Relaxed structures: Fd-3m ZnAl2O4(110) on Fd-3m CoAl2O4(110)

1 cell of ZnAl2O4(110) on 1 of CoAl2O4(110), with [1-10] along [1-10]; the film is strained by +0.1% and +0.1% in the plane and +0.1% along its normal. The learned potential PET-MAD placed the film on the substrate, for up to three pairs of terminations. DFT then relaxed up to 6 Å on each side of the interface, with the rest of the substrate held and the rest of the film rigid, and the same atoms of each slab alone.

The interface (56 Al, 14 Co, 112 O and 14 Zn atoms), relaxed in r2SCAN+rVV10:
196
Lattice="5.7049 0 0 0 8.0679 0 0 0 53.76" pbc="T T F"
O 2.859 3.457 6.672
Al 2.854 5.051 7.198
O 2.854 6.868 7.152
Co 2.853 2.072 7.975
O 1.371 0.87 8.423
O 4.334 0.868 8.424
O 1.527 5.236 8.427
O 4.176 5.238 8.43
Al 1.568 7.185 8.494
Al 4.139 7.184 8.497
Co 5.703 4.154 8.559
O 0.001 7.143 9.483
Al 0 1.057 9.623
O 2.852 6.906 9.774
O 0 2.91 9.929
O 2.853 3.168 9.928
Al 2.852 5.024 9.891
O 1.244 1.122 11.209
O 4.46 1.121 11.207
Al 1.44 2.994 11.201
Al 4.265 2.995 11.201
O 1.56 4.929 11.235
O 4.144 4.93 11.236
Co 0 6.098 11.196
Co 2.852 0.091 11.275
O 0 2.91 12.47
O 2.852 3.141 12.47
Al 0 1.008 12.633
Al 2.852 5.042 12.633
O 2.852 6.944 12.797
O 0 7.175 12.797
O 1.263 0.893 14.059
O 4.442 0.893 14.059
Co 2.852 2.017 14.059
Co 0 4.034 14.059
O 1.59 5.158 14.059
O 4.115 5.158 14.059
Al 1.426 7.059 14.059
Al 4.279 7.059 14.059
O 2.852 6.944 15.322
O 0 7.175 15.322
Al 0 1.008 15.486
Al 2.852 5.042 15.486
O 0 2.91 15.649
O 2.852 3.141 15.649
Co 2.852 0 16.912
O 1.263 1.124 16.912
O 4.442 1.124 16.912
Al 1.426 3.025 16.912
Al 4.279 3.025 16.912
O 1.59 4.927 16.912
O 4.115 4.927 16.912
Co 0 6.051 16.912
O 0 2.91 18.175
O 2.852 3.141 18.175
Al 0 1.008 18.338
Al 2.852 5.042 18.338
O 2.852 6.944 18.502
O 0 7.175 18.502
O 1.263 0.893 19.764
O 4.442 0.893 19.764
Co 2.852 2.017 19.764
Co 0 4.034 19.764
O 1.59 5.158 19.764
O 4.115 5.158 19.764
Al 1.426 7.059 19.764
Al 4.279 7.059 19.764
O 2.852 6.944 21.027
O 0 7.175 21.027
Al 0 1.008 21.191
Al 2.852 5.042 21.191
O 0 2.91 21.354
O 2.852 3.141 21.354
Co 2.853 0.002 22.612
O 1.264 1.125 22.613
O 4.442 1.125 22.614
Al 1.426 3.026 22.614
Al 4.279 3.026 22.614
O 1.589 4.927 22.614
O 4.116 4.927 22.614
Co 0 6.05 22.613
O 0 2.909 23.876
O 2.853 3.143 23.876
Al 0.001 1.008 24.037
Al 2.853 5.044 24.038
O 2.853 6.945 24.2
O 0.001 7.175 24.2
O 1.263 0.893 25.461
O 4.443 0.892 25.461
Co 2.853 2.016 25.459
Co 0.001 4.036 25.459
O 1.59 5.16 25.462
O 4.116 5.16 25.462
Al 1.427 7.06 25.462
Al 4.279 7.06 25.462
O 2.853 6.947 26.726
O 0.001 7.173 26.726
Al 0.001 1.008 26.885
Al 2.853 5.044 26.885
O 0.001 2.909 27.047
O 2.853 3.143 27.047
Zn 2.853 0.004 28.306
O 1.267 1.124 28.308
O 4.44 1.124 28.308
Al 1.427 3.026 28.308
Al 4.28 3.027 28.308
O 1.587 4.929 28.308
O 4.12 4.929 28.308
Zn 0.001 6.049 28.306
O 0.001 2.913 29.573
O 2.854 3.139 29.573
Al 0.001 1.01 29.73
Al 2.853 5.043 29.73
O 2.854 6.946 29.886
O 0.001 7.175 29.887
O 1.266 0.896 31.154
O 4.442 0.897 31.154
Zn 2.854 2.015 31.155
Zn 0.001 4.038 31.155
O 1.589 5.156 31.154
O 4.118 5.156 31.154
Al 1.427 7.06 31.152
Al 4.28 7.06 31.152
O 2.854 6.956 32.411
O 0.001 7.165 32.413
Al 0.002 1.01 32.578
Al 2.854 5.043 32.579
O 0.002 2.923 32.746
O 2.853 3.13 32.746
Zn 2.853 0.001 34.005
O 1.26 1.115 34.006
O 4.447 1.112 34.006
Al 1.427 3.027 34.006
Al 4.28 3.026 34.006
O 1.595 4.941 34.005
O 4.113 4.938 34.005
Zn 0.001 6.052 34.006
O 0.002 2.922 35.265
O 2.853 3.131 35.266
Al 0.001 1.009 35.433
Al 2.854 5.044 35.432
O 2.854 6.957 35.6
O 0.001 7.164 35.599
O 1.261 0.904 36.859
O 4.447 0.907 36.859
Zn 2.853 2.018 36.859
Zn 0.001 4.035 36.858
O 1.594 5.146 36.86
O 4.113 5.148 36.86
Al 1.427 7.059 36.859
Al 4.28 7.061 36.859
O 2.854 6.956 38.118
O 0.001 7.165 38.12
Al 0.002 1.01 38.285
Al 2.854 5.043 38.286
O 0.002 2.923 38.453
O 2.853 3.13 38.453
Zn 2.853 0.001 39.712
O 1.26 1.115 39.713
O 4.447 1.112 39.713
Al 1.427 3.027 39.713
Al 4.28 3.026 39.713
O 1.595 4.941 39.712
O 4.113 4.938 39.712
Zn 0.001 6.052 39.713
O 0.002 2.922 40.972
O 2.853 3.131 40.973
Al 0.001 1.009 41.14
Al 2.854 5.044 41.139
O 2.854 6.957 41.307
O 0.001 7.164 41.306
O 1.29 0.898 42.536
O 4.416 0.897 42.536
Zn 0.001 4.13 42.499
Zn 2.853 2.062 42.579
O 1.611 5.156 42.564
O 4.096 5.157 42.565
Al 1.414 7.03 42.571
Al 4.293 7.03 42.571
O 2.854 6.946 43.846
O 0.001 7.203 43.847
Al 0 0.992 43.882
O 0.001 2.875 43.999
Al 2.853 5.093 44.15
O 2.854 3.111 44.29
Zn 2.852 0.121 45.215
O 1.326 1.206 45.343
O 4.381 1.204 45.347
Al 1.287 3.152 45.276
Al 4.421 3.152 45.279
O 1.482 4.904 45.349
O 4.225 4.905 45.349
Zn 0.002 6.107 45.796
Al 0.003 1.018 46.573
O 0.002 2.836 46.621
O 0.008 7.492 47.099

The strained slab of Fd-3m ZnAl2O4(110) alone (28 Al, 56 O and 14 Zn atoms), relaxed in r2SCAN+rVV10:
98
Lattice="5.7049 0 0 0 8.0679 0 0 0 33.6" pbc="T T F"
O 0.004 7.495 6.566
O 0.002 2.839 7.032
Al 0.002 1.023 7.081
Zn 0.002 6.117 7.874
O 1.322 1.207 8.32
O 4.386 1.206 8.319
O 1.483 4.91 8.313
O 4.225 4.911 8.313
Zn 2.854 0.129 8.446
Al 1.286 3.16 8.375
Al 4.423 3.16 8.375
O 2.854 3.115 9.369
Al 2.854 5.096 9.51
O 0.002 2.88 9.654
Al 0.002 0.995 9.769
O 2.854 6.95 9.814
O 0.002 7.202 9.809
O 1.288 0.898 11.12
O 4.42 0.898 11.12
Zn 2.854 2.061 11.076
O 1.612 5.158 11.093
O 4.096 5.157 11.093
Al 1.414 7.032 11.088
Al 4.294 7.032 11.088
Zn 0.002 4.128 11.159
O 2.854 6.956 12.352
O 0.001 7.166 12.354
Al 0.002 1.01 12.52
Al 2.854 5.044 12.52
O 0.002 2.924 12.687
O 2.854 3.13 12.687
Zn 2.854 0.001 13.946
O 1.261 1.115 13.947
O 4.447 1.113 13.947
Al 1.428 3.027 13.947
Al 4.28 3.026 13.947
O 1.595 4.941 13.946
O 4.114 4.938 13.946
Zn 0.001 6.052 13.947
O 0.002 2.922 15.206
O 2.854 3.132 15.207
Al 0.002 1.01 15.374
Al 2.855 5.044 15.373
O 2.855 6.958 15.541
O 0.001 7.164 15.54
O 1.261 0.904 16.8
O 4.448 0.907 16.8
Zn 2.853 2.018 16.8
Zn 0.001 4.035 16.799
O 1.595 5.147 16.801
O 4.113 5.149 16.801
Al 1.428 7.06 16.8
Al 4.28 7.061 16.8
O 2.854 6.956 18.059
O 0.001 7.166 18.061
Al 0.002 1.01 18.227
Al 2.854 5.044 18.227
O 0.002 2.924 18.394
O 2.854 3.13 18.394
Zn 2.854 0.001 19.653
O 1.261 1.115 19.654
O 4.447 1.113 19.654
Al 1.428 3.027 19.654
Al 4.28 3.026 19.654
O 1.595 4.941 19.653
O 4.114 4.938 19.653
Zn 0.001 6.052 19.654
O 0.002 2.922 20.913
O 2.854 3.132 20.914
Al 0.002 1.01 21.081
Al 2.855 5.044 21.08
O 2.855 6.958 21.248
O 0.001 7.164 21.247
Zn 0.001 4.13 22.44
O 1.291 0.898 22.477
O 4.416 0.898 22.477
Zn 2.854 2.063 22.52
O 1.611 5.157 22.505
O 4.096 5.157 22.506
Al 1.414 7.031 22.512
Al 4.294 7.031 22.513
Al 0 0.993 23.823
O 2.854 6.946 23.787
O 0.002 7.204 23.788
O 0.001 2.875 23.94
Al 2.853 5.093 24.091
O 2.855 3.111 24.231
Zn 2.852 0.122 25.156
Al 1.288 3.153 25.217
Al 4.421 3.153 25.22
O 1.326 1.207 25.284
O 4.381 1.204 25.288
O 1.483 4.905 25.29
O 4.225 4.906 25.29
Zn 0.002 6.108 25.737
Al 0.003 1.019 26.514
O 0.002 2.837 26.562
O 0.008 7.493 27.041
